Relaxed surfaces of Sc5Tl3O12 (R-3)

Miller indices refer to the conventional cell with roughly a = 14.3 Å, c = 8.8 Å. A slab's termination, or an adsorbate's site, needn't be the most stable one. Unless it was free, the lattice is the bulk crystal's, which may come from another functional.

A (0001) slab (96 O, 40 Sc and 24 Tl atoms), relaxed in r2SCAN:
160
Lattice="14.3046 0 0 7.1523 12.3882 0 0 0 25.6141" pbc="T T F"
O 14.354 1.974 7.488
O 8.837 11.358 7.488
O 19.723 11.444 7.488
O 7.054 2.001 7.73
O 9.045 5.109 7.73
O 5.358 5.279 7.73
O 3.536 1.743 7.776
O 11.028 2.191 7.776
O 6.894 8.455 7.776
O 12.297 4.908 8.002
O 18.21 8.195 8.002
O 12.407 11.673 8.002
Tl 9.039 2.908 8.082
Tl 5.151 3.106 8.082
Tl 7.267 6.374 8.082
Sc 0 0 8.156
Sc 11.15 0.175 8.427
Sc 1.729 2.645 8.427
Tl 14.041 5.952 8.414
O 15.902 6.816 8.419
O 12.256 7.597 8.419
Tl 16.434 9.184 8.414
Sc 8.579 9.568 8.427
Tl 12.439 9.64 8.414
O 14.756 10.363 8.419
Sc 7.17 0.079 8.527
Sc 12.841 2.915 8.549
Sc 3.636 6.139 8.527
Sc 10.651 6.17 8.527
Sc 19.665 9.663 8.549
Sc 10.409 12.199 8.549
O 9.116 0.603 9.087
O 3.116 4.192 9.087
O 9.224 7.594 9.087
O 1.596 0.885 9.403
O 12.74 0.939 9.403
O 14.633 3.828 9.355
O 10.303 10.19 9.355
O 7.121 10.564 9.403
O 17.978 10.759 9.355
O 5.525 3.115 10.297
O 8.845 3.228 10.297
O 7.087 6.046 10.297
O 6.814 0.241 10.481
O 10.689 5.781 10.481
O 3.954 6.367 10.481
O 3.996 0.006 10.739
O 12.301 3.457 10.739
O 13.994 6.224 10.729
O 5.16 8.924 10.739
O 16.222 9.007 10.729
O 12.698 9.545 10.729
Sc 8.69 1.201 11.08
Sc 3.848 4.262 11.08
Sc 8.919 6.925 11.08
Sc 7.152 4.129 11.228
Tl 16.12 6.944 11.21
Tl 12.258 7.344 11.21
Tl 14.536 10.488 11.21
Sc 14.238 4.158 11.331
Sc 17.889 10.252 11.331
Sc 10.787 10.366 11.331
Tl 2.083 0.912 11.526
Tl 12.474 1.348 11.526
Sc 5.354 1.388 11.523
Sc 10.426 3.942 11.523
Sc 5.678 7.058 11.523
Tl 6.901 10.129 11.526
O 14.624 2.168 11.852
O 8.87 11.027 11.852
O 19.42 11.581 11.852
O 16.264 4.886 11.987
O 10.404 8.248 11.987
O 16.246 11.643 11.987
O 10.269 1.908 12.184
O 7.211 2.249 12.224
O 3.67 2.541 12.184
O 5.494 5.019 12.224
O 8.751 5.121 12.224
O 7.518 7.939 12.184
O 13.939 4.449 13.43
O 12.705 7.267 13.39
O 15.963 7.37 13.39
O 17.787 9.847 13.43
O 14.246 10.139 13.39
O 11.188 10.48 13.43
O 5.211 0.746 13.627
O 11.053 4.14 13.627
O 5.192 7.502 13.627
O 2.037 0.807 13.762
O 12.587 1.361 13.762
O 6.833 10.22 13.762
Tl 14.556 2.259 14.088
Sc 15.779 5.331 14.091
Sc 11.031 8.446 14.091
Tl 8.983 11.04 14.088
Sc 16.103 11 14.091
Tl 19.374 11.476 14.088
Sc 10.67 2.022 14.283
Sc 3.568 2.137 14.283
Sc 7.219 8.23 14.283
Tl 6.921 1.9 14.404
Tl 9.198 5.044 14.404
Tl 5.337 5.444 14.404
Sc 14.305 8.259 14.386
Sc 12.538 5.463 14.534
Sc 17.609 8.126 14.534
Sc 12.767 11.187 14.534
O 8.759 2.843 14.885
O 5.235 3.381 14.885
O 16.297 3.464 14.875
O 7.463 6.164 14.885
O 9.156 8.931 14.875
O 17.461 12.382 14.875
O 17.503 6.021 15.133
O 10.768 6.608 15.133
O 14.643 12.147 15.133
O 14.37 6.342 15.317
O 12.612 9.161 15.317
O 15.932 9.274 15.317
O 14.336 1.824 16.211
O 8.717 11.449 16.211
O 19.861 11.503 16.211
O 3.479 1.629 16.259
O 11.154 2.198 16.259
O 6.824 8.561 16.259
O 12.233 4.795 16.527
O 18.341 8.197 16.527
O 12.34 11.785 16.527
Sc 11.048 0.189 17.065
Sc 1.792 2.725 17.065
Sc 10.806 6.218 17.087
Sc 17.821 6.249 17.087
Sc 8.616 9.473 17.065
Sc 14.287 12.309 17.087
O 6.701 2.025 17.195
Tl 9.018 2.748 17.201
Sc 12.878 2.82 17.187
Tl 5.023 3.204 17.201
O 9.201 4.791 17.195
O 5.555 5.573 17.195
Tl 7.416 6.436 17.201
Sc 19.728 9.743 17.187
Sc 10.307 12.213 17.187
Sc 0 0 17.458
Tl 14.19 6.014 17.532
Tl 16.306 9.282 17.532
Tl 12.418 9.48 17.532
O 9.05 0.716 17.612
O 3.247 4.193 17.612
O 9.16 7.48 17.612
O 14.563 3.933 17.838
O 10.429 10.198 17.838
O 17.921 10.646 17.838
O 16.099 7.11 17.884
O 12.412 7.28 17.884
O 14.403 10.387 17.884
O 1.734 0.944 18.126
O 12.62 1.03 18.126
O 7.103 10.415 18.126

A (40-41) slab (96 O, 40 Sc and 24 Tl atoms), relaxed in r2SCAN:
160
Lattice="14.3046 0 0 7.1523 12.4518 0 0 0 25.8699" pbc="T T F"
O 14.366 4.047 7.533
O 5.119 7.297 7.477
O 3.775 4.336 7.559
O 16.192 7.35 7.585
O 8.977 7.159 7.897
O 12.582 1.153 7.966
O 10.375 4.208 8.008
O 7.232 4.379 7.999
O 9.131 0.955 8.097
O 1.632 1.204 8.112
O 17.498 10.483 8.135
Tl 12.41 3.364 8.158
Tl 14.544 6.165 8.239
O 14.567 10.482 8.194
Sc 8.697 3.016 8.435
Tl 2.007 3.293 8.409
Sc 17.857 6.282 8.402
Tl 6.915 6.443 8.458
Tl 19.268 9.218 8.474
Sc 18.083 12.418 8.452
Sc 7.332 0.01 8.572
Sc 5.333 3.584 8.597
Sc 14.264 0.15 8.68
Sc 10.617 6.217 8.706
Tl 9.018 9.11 8.714
Sc 16.041 9.1 8.759
O 6.785 2.015 8.911
O 12.186 11.654 8.871
Sc 3.287 0.289 8.996
O 12.569 5.679 8.987
O 11.215 8.337 8.998
Sc 12.862 9.6 8.954
O 8.817 11.194 8.966
O 19.907 11.248 9.176
O 14.218 8.113 9.436
O 6.876 8.512 9.387
O 4.019 2.163 9.456
O 16.25 5.29 9.466
O 5.144 5.281 9.687
O 17.74 8.025 9.687
O 10.829 0.321 10.412
O 12.321 3.036 10.399
O 9.136 3.217 10.41
O 14.563 12.285 10.576
O 14.375 0.28 10.674
O 10.316 6.242 10.717
O 1.681 2.823 10.877
O 15.906 9.586 10.904
O 3.098 0.083 10.983
O 9.168 9.204 11.043
O 12.618 9.615 10.989
O 7.513 6.301 11.078
Tl 7.337 2.035 11.199
Tl 12.292 5.115 11.249
Sc 19.689 11.72 11.247
Sc 10.997 8.236 11.279
Sc 8.639 11.225 11.291
Tl 12.431 11.766 11.279
Sc 7.136 8.284 11.449
Sc 3.532 2.2 11.504
Sc 10.756 2.166 11.485
Sc 14.348 8.323 11.491
Tl 16.18 4.967 11.608
Tl 16.389 11.58 11.602
Tl 14.096 2.256 11.699
Sc 8.896 4.961 11.731
Sc 5.652 5.448 11.664
Sc 17.599 8.454 11.672
O 5.175 7.511 11.928
O 6.816 10.379 11.894
O 5.43 1.387 12.038
O 4.002 4.152 12.03
O 15.963 7.116 12.004
O 12.672 7.126 12.068
O 18.301 10.469 12.196
O 7.1 3.936 12.267
O 14.033 4.427 12.336
O 9.126 1.233 12.436
O 12.355 1.067 12.542
O 10.668 3.972 12.563
O 10.789 8.575 13.307
O 9.102 11.48 13.327
O 12.331 11.314 13.434
O 7.424 8.12 13.534
O 14.357 8.611 13.603
O 3.156 2.077 13.674
O 8.785 5.421 13.802
O 17.455 8.395 13.84
O 16.027 11.16 13.832
O 16.282 5.036 13.942
O 5.494 5.431 13.866
O 14.641 2.168 13.976
Sc 12.561 7.586 14.139
Sc 3.858 4.093 14.198
Sc 15.805 7.099 14.206
Tl 7.361 10.291 14.171
Tl 5.068 0.967 14.268
Tl 5.277 7.58 14.262
Sc 7.109 4.224 14.379
Sc 14.321 4.263 14.421
Sc 17.924 10.347 14.365
Sc 10.701 10.381 14.385
Sc 1.768 0.827 14.623
Tl 9.025 0.781 14.591
Sc 12.818 1.322 14.578
Sc 10.459 4.311 14.591
Tl 9.165 7.432 14.62
Tl 14.12 10.512 14.671
O 12.289 3.343 14.827
O 13.943 6.246 14.792
O 11.206 0.012 14.887
O 8.839 2.931 14.881
O 5.551 2.96 14.966
O 19.776 9.724 14.992
O 11.141 6.305 15.153
O 7.082 12.267 15.196
O 6.894 0.262 15.294
O 12.321 9.33 15.46
O 9.136 9.511 15.471
O 10.628 12.226 15.458
O 3.716 4.522 16.183
O 16.313 7.266 16.183
O 7.239 4.434 16.433
O 5.207 7.257 16.404
O 17.438 10.384 16.414
O 14.581 4.035 16.483
O 1.55 1.299 16.694
O 12.64 1.353 16.904
Sc 8.595 2.947 16.916
O 10.242 4.21 16.872
O 8.888 6.868 16.883
Sc 18.17 12.258 16.874
O 9.271 0.893 16.998
O 14.672 10.532 16.959
Sc 5.416 3.447 17.111
Tl 12.439 3.437 17.156
Sc 10.84 6.33 17.164
Sc 7.193 12.397 17.19
Sc 6.973 0.085 17.298
Sc 16.124 8.963 17.273
Sc 3.374 0.129 17.417
Tl 2.189 3.329 17.396
Tl 14.542 6.104 17.412
Sc 12.76 9.531 17.435
Sc 3.6 6.265 17.468
Tl 19.45 9.254 17.461
Tl 6.913 6.382 17.631
O 3.959 2.064 17.735
O 6.89 2.065 17.675
Tl 9.047 9.183 17.711
O 19.825 11.343 17.758
O 12.326 11.592 17.772
O 14.225 8.168 17.871
O 11.082 8.339 17.861
O 8.875 11.394 17.904
O 12.48 5.388 17.973
O 5.265 5.197 18.285
O 17.682 8.21 18.311
O 7.091 8.5 18.337
O 16.338 5.25 18.393
